Relaxed structures: In0.4375Ga0.5625As/In0.125Al0.875As0.6875Sb0.3125 on In0.875Al0.125As(001)

Each layer is strained to the substrate's lattice, and an alloy is one quasirandom cell.

Bulk In0.125Al0.875As0.6875Sb0.3125, strained in its (001) plane (14 Al, 11 As, 2 In and 5 Sb atoms), relaxed in r2SCAN+rVV10:
32
Lattice="8.5334 0 0 0 8.5334 0 0 0 11.3865" pbc="T T T"
Al 4.265 0.011 0.76
In 8.524 0.116 0.837
Al 4.253 4.26 0.773
Al 0.005 4.163 0.87
As 6.363 4.26 2.139
As 2.257 0.004 2.236
As 2.165 4.247 2.158
As 6.267 8.53 2.215
Al 6.274 2.142 3.47
Al 2.264 2.156 3.494
Al 2.16 6.362 3.543
Al 6.372 6.382 3.518
Sb 8.531 2.136 4.877
As 4.276 2.162 4.901
As 4.284 6.368 4.909
As 8.515 6.369 4.87
Al 4.261 0.018 6.188
Al 4.351 4.244 6.272
Al 0.017 8.418 6.287
Al 8.443 4.35 6.364
As 6.358 4.173 7.722
Sb 2.173 0.007 7.83
Sb 6.374 0.091 7.757
Sb 2.173 4.274 7.795
Al 6.378 2.251 9.315
In 6.267 6.303 9.257
Al 2.149 2.167 9.401
Al 2.286 6.389 9.354
As 8.513 2.262 10.68
As 4.281 2.155 10.763
Sb 0.067 6.307 10.755
As 4.201 6.389 10.872

A superlattice of the two layers (21 Al, 42 As, 14 Ga, 13 In and 6 Sb atoms), relaxed in r2SCAN:
96
Lattice="8.5334 0 0 0 8.5334 0 0 0 34.0156" pbc="T T T"
Ga 4.278 4.311 0.649
In 8.508 4.379 0.683
In 8.508 8.418 0.699
Ga 4.283 8.487 0.671
As 6.276 4.29 2.126
As 2.243 4.375 2.057
As 2.232 8.418 2.09
As 6.292 8.51 2.163
In 2.175 2.147 3.495
Ga 6.337 2.156 3.482
Ga 2.206 6.377 3.493
Ga 6.327 6.379 3.502
As 8.53 6.312 4.749
As 8.413 2.227 4.851
As 4.268 6.396 4.916
As 4.372 2.13 4.986
Ga 8.488 4.305 6.232
Ga 4.295 4.292 6.275
Ga 4.304 8.502 6.284
In 8.493 8.501 6.255
As 2.132 4.262 7.541
As 2.236 0.006 7.624
As 6.384 4.367 7.658
As 6.294 8.431 7.742
In 2.196 2.156 9.14
In 6.348 2.152 9.149
In 2.187 6.379 9.126
Ga 6.346 6.379 9.132
As 8.425 6.397 10.468
As 0.007 2.129 10.587
As 4.377 6.383 10.663
As 4.272 2.14 10.786
Ga 4.308 4.299 12.074
In 8.493 4.3 12.053
Ga 4.309 8.491 12.083
In 8.495 8.492 12.055
As 2.237 4.374 13.423
As 2.226 8.415 13.448
As 6.311 0 13.572
As 6.296 4.261 13.552
In 2.19 2.141 14.854
Ga 6.336 2.144 14.92
Ga 2.184 6.378 14.867
Ga 6.355 6.383 14.893
As 8.449 2.225 16.24
As 0.008 6.307 16.16
As 4.264 6.398 16.287
As 4.345 2.124 16.41
Al 8.518 4.289 17.621
In 8.531 8.511 17.647
Al 4.285 4.305 17.65
Al 4.279 8.483 17.673
As 2.141 4.295 18.958
As 6.398 4.308 18.997
As 2.24 8.499 19.091
As 6.302 8.489 19.091
Al 6.307 2.148 20.295
Al 2.24 2.169 20.294
Al 2.156 6.355 20.423
Al 6.384 6.38 20.424
Sb 0.009 2.142 21.736
As 4.273 2.169 21.707
As 4.28 6.366 21.792
As 8.525 6.365 21.769
Al 4.257 0.034 23.049
Al 4.348 4.232 23.138
Al 8.449 4.344 23.246
Al 0.025 8.426 23.164
Sb 6.375 0.099 24.627
As 6.359 4.17 24.597
Sb 2.176 0.013 24.714
Sb 2.176 4.27 24.681
In 6.276 6.305 26.14
Al 6.383 2.256 26.2
Al 2.282 6.389 26.245
Al 2.146 2.169 26.295
As 4.284 2.161 27.639
As 8.512 2.266 27.589
Sb 0.067 6.303 27.676
As 4.204 6.388 27.757
Al 4.269 0.021 29.023
In 8.517 0.124 29.149
Al 4.251 4.254 29.052
Al 0.007 4.153 29.193
As 6.335 4.248 30.447
As 2.284 0.025 30.511
As 6.237 0.016 30.515
As 2.193 4.235 30.48
Al 2.316 2.136 31.836
Al 6.213 2.145 31.818
Al 2.192 6.394 31.819
Al 6.341 6.388 31.801
As 8.52 6.406 33.025
Sb 8.528 2.124 33.105
As 4.283 6.393 33.244
As 4.269 2.14 33.358
